Relaxed crystal structures

Pb(SCN)Cl (Pnma), relaxed in r2SCAN:
{"group": "Pnma", "cell": {"a": 10.133, "b": 4.225, "c": 9.853}, "sites": [["Pb", "4c", 0.1957, 0.25, 0.0729], ["C", "4c", 0.0193, 0.25, 0.6405], ["N", "4c", 0.1295, 0.25, 0.6032], ["S", "4c", 0.3659, 0.25, 0.8092], ["Cl", "4c", 0.4026, 0.25, 0.3979]]}

TlSCN (R3m), relaxed in r2SCAN:
{"group": "R3m", "cell": {"a": 4.7, "c": 17.269}, "sites": [["Tl", "3a", 0, 0, 0], ["N", "3a", 0, 0, 0.4033], ["C", "3a", 0, 0, 0.4717], ["S", "3a", 0, 0, 0.5659]]}

Hg3(SCN)Cl2 (I4/mmm), relaxed in r2SCAN:
{"group": "I4/mmm", "cell": {"a": 4.561, "c": 37.737}, "sites": [["Hg", "4e", 0, 0, 0.0339], ["Hg", "4e", 0, 0, 0.3883], ["Hg", "4e", 0, 0, 0.3206], ["Cl", "4e", 0, 0, 0.0985], ["Cl", "4e", 0, 0, 0.4529], ["S", "4e", 0, 0, 0.1903], ["C", "4e", 0, 0, 0.2333], ["N", "4e", 0, 0, 0.2643]]}

Sr(SCN)2 (C2/m), relaxed in r2SCAN:
{"group": "C2/m", "cell": {"a": 16.366, "b": 3.946, "c": 9.124, "beta": 78.76}, "sites": [["Sr", "4i", 0.8704, 0, 0.2253], ["N", "4i", 0.4826, 0, 0.1899], ["C", "4i", 0.5539, 0, 0.1335], ["S", "4i", 0.6512, 0, 0.0505], ["N", "4i", 0.2726, 0, 0.3217], ["C", "4i", 0.2008, 0, 0.3777], ["S", "4i", 0.1032, 0, 0.451]]}

Ba(SCN)2 (C2/m), relaxed in r2SCAN:
{"group": "C2/m", "cell": {"a": 15.589, "b": 4.326, "c": 9.359, "beta": 84.26}, "sites": [["Ba", "4i", 0.87, 0, 0.2242], ["N", "4i", 0.4912, 0, 0.1837], ["C", "4i", 0.5631, 0, 0.1317], ["S", "4i", 0.6616, 0, 0.054], ["N", "4i", 0.2738, 0, 0.3274], ["C", "4i", 0.2004, 0, 0.3748], ["S", "4i", 0.1002, 0, 0.437]]}

Pb(SCN)2 (C2/c), relaxed in r2SCAN:
{"group": "C2/c", "cell": {"a": 9.835, "b": 6.572, "c": 8.217, "beta": 89.44}, "sites": [["Pb", "4e", 0, 0.0983, 0.25], ["N", "8f", 0.0576, 0.7828, 0.0574], ["C", "8f", 0.1185, 0.6402, 0.1046], ["S", "8f", 0.2039, 0.4471, 0.172]]}

Pb(SCN)Cl (P-1), relaxed in r2SCAN:
{"group": "P-1", "cell": {"a": 5.473, "b": 6.116, "c": 7.708, "alpha": 75.57, "beta": 70.91, "gamma": 71.57}, "sites": [["Pb", "2i", 0.8068, 0.0861, 0.2593], ["N", "2i", 0.2479, 0.8324, 0.0772], ["C", "2i", 0.4379, 0.7458, 0.135], ["S", "2i", 0.697, 0.6332, 0.2155], ["Cl", "2i", 0.2168, 0.2046, 0.3785]]}

Pb(SCN)Cl (P-1), relaxed in r2SCAN:
{"group": "P-1", "cell": {"a": 5.501, "b": 7.101, "c": 6.934, "alpha": 81.08, "beta": 110.86, "gamma": 71.98}, "sites": [["Pb", "2i", 0.9186, 0.2271, 0.1425], ["N", "2i", 0.3322, 0.9014, 0.1582], ["C", "2i", 0.5791, 0.8551, 0.248], ["S", "2i", 0.917, 0.7916, 0.3638], ["Cl", "2i", 0.389, 0.3766, 0.1881]]}

Pb(SCN)Cl (C2/m), relaxed in r2SCAN:
{"group": "C2/m", "cell": {"a": 11.671, "b": 4.132, "c": 10.139, "beta": 114.91}, "sites": [["Pb", "4i", 0.2999, 0, 0.2287], ["Cl", "4i", 0.3448, 0, 0.954], ["N", "4i", 0.8355, 0, 0.4202], ["C", "4i", 0.8819, 0, 0.5485], ["S", "4i", 0.947, 0, 0.7255]]}
